Relaxed crystal structures

SnSe2 (P-3m1), relaxed in PBE:
{"group": "P-3m1", "cell": {"a": 3.871, "c": 7.008}, "sites": [["Sn", "1a", 0, 0, 0], ["Se", "2d", "1/3", "2/3", 0.2276]]}

SnSe (Fm-3m), relaxed in PBE:
{"group": "Fm-3m", "cell": {"a": 6.058}, "sites": [["Sn", "4a", 0, 0, 0], ["Se", "4b", 0.5, 0.5, 0.5]]}

SnSe (Cmcm), relaxed in PBE:
{"group": "Cmcm", "cell": {"a": 4.293, "b": 12.029, "c": 4.3}, "sites": [["Sn", "4c", 0, 0.129, 0.25], ["Se", "4c", 0, 0.3566, 0.25]]}

SnSe2 (Fd-3m), relaxed in PBE:
{"group": "Fd-3m", "origin": 2, "cell": {"a": 11.06}, "sites": [["Sn", "16d", 0.5, 0.5, 0.5], ["Se", "32e", 0.2513, 0.2513, 0.2513]]}

Sn3Se4 (I-43d), relaxed in PBE:
{"group": "I-43d", "cell": {"a": 8.869}, "sites": [["Sn", "12a", 0.375, 0, 0.25], ["Se", "16c", 0.0646, 0.0646, 0.0646]]}

Sn2Se3 (Pnma), relaxed in PBE:
{"group": "Pnma", "cell": {"a": 9.713, "b": 3.984, "c": 14.87}, "sites": [["Sn", "4c", 0.1604, 0.25, 0.0495], ["Sn", "4c", 0.4682, 0.75, 0.1599], ["Se", "4c", 0.9829, 0.75, 0.1095], ["Se", "4c", 0.3341, 0.75, 0.9893], ["Se", "4c", 0.2829, 0.25, 0.2114]]}

SnSe (Pnma), relaxed in PBE:
{"group": "Pnma", "cell": {"a": 8.57, "b": 4.188, "c": 6.23}, "sites": [["Sn", "4c", 0.1143, 0.25, 0.6873], ["Se", "4c", 0.1663, 0.25, 0.131]]}

Sn2Se3 (Cmcm), relaxed in PBE:
{"group": "Cmcm", "cell": {"a": 3.956, "b": 12.912, "c": 10.886}, "sites": [["Sn", "4a", 0, 0, 0], ["Sn", "4c", 0, 0.2935, 0.25], ["Se", "4c", 0, 0.9462, 0.25], ["Se", "8f", 0, 0.6444, 0.026]]}

SnSe9 (C2), relaxed in PBE:
{"group": "C2", "cell": {"a": 7.796, "b": 4.221, "c": 17.593, "beta": 101.2}, "sites": [["Sn", "2b", 0, 0.939, 0.5], ["Se", "2a", 0, 0.0725, 0], ["Se", "4c", 0.931, 0.4197, 0.099], ["Se", "4c", 0.1962, 0.4064, 0.1975], ["Se", "4c", 0.1408, 0.0476, 0.2944], ["Se", "4c", 0.121, 0.4024, 0.405]]}

Sn3Se4 (Cmc21), relaxed in PBE:
{"group": "Cmc2_1", "cell": {"a": 4.094, "b": 13.63, "c": 15.01}, "sites": [["Sn", "4a", 0, 0.1438, 0.068], ["Sn", "4a", 0, 0.8468, 0.9381], ["Sn", "4a", 0, 0.444, 0.3009], ["Se", "4a", 0, 0.483, -0.0244], ["Se", "4a", 0, 0.7794, 0.1072], ["Se", "4a", 0, 0.0818, 0.2669], ["Se", "4a", 0, 0.2194, 0.8892]]}

SrSn2Se4 (Cmc21), relaxed in PBE:
{"group": "Cmc2_1", "cell": {"a": 4.182, "b": 13.54, "c": 13.967}, "sites": [["Sn", "4a", 0, 0.1339, 0.068], ["Sn", "4a", 0, 0.8684, 0.939], ["Sr", "4a", 0, 0.3932, 0.26], ["Se", "4a", 0, 0.5165, -0.0076], ["Se", "4a", 0, 0.7722, 0.1209], ["Se", "4a", 0, 0.0608, 0.2456], ["Se", "4a", 0, 0.2295, 0.894]]}

SnSe2 (Pnnm), relaxed in PBE:
{"group": "Pnnm", "cell": {"a": 6.27, "b": 6.594, "c": 3.994}, "sites": [["Sn", "2a", 0, 0, 0], ["Se", "4g", 0.2428, 0.3659, 0]]}

Sn3Se4 (Pbam), relaxed in PBE:
{"group": "Pbam", "cell": {"a": 8.642, "b": 12.033, "c": 4.067}, "sites": [["Sn", "2a", 0, 0, 0], ["Sn", "4h", 0.1577, 0.2903, 0.5], ["Se", "4h", 0.2051, 0.0603, 0.5], ["Se", "4g", 0.3886, 0.2862, 0]]}

SnSe (Pnma), relaxed in PBE:
{"group": "Pnma", "cell": {"a": 11.789, "b": 4.206, "c": 4.568}, "sites": [["Sn", "4c", 0.1213, 0.25, 0.1164], ["Se", "4c", 0.8549, 0.25, 0.476]]}

SnSe2 (I4/mcm), relaxed in PBE:
{"group": "I4/mcm", "cell": {"a": 6.441, "c": 7.602}, "sites": [["Sn", "4a", 0, 0, 0.25], ["Se", "8h", 0.1325, 0.6325, 0]]}
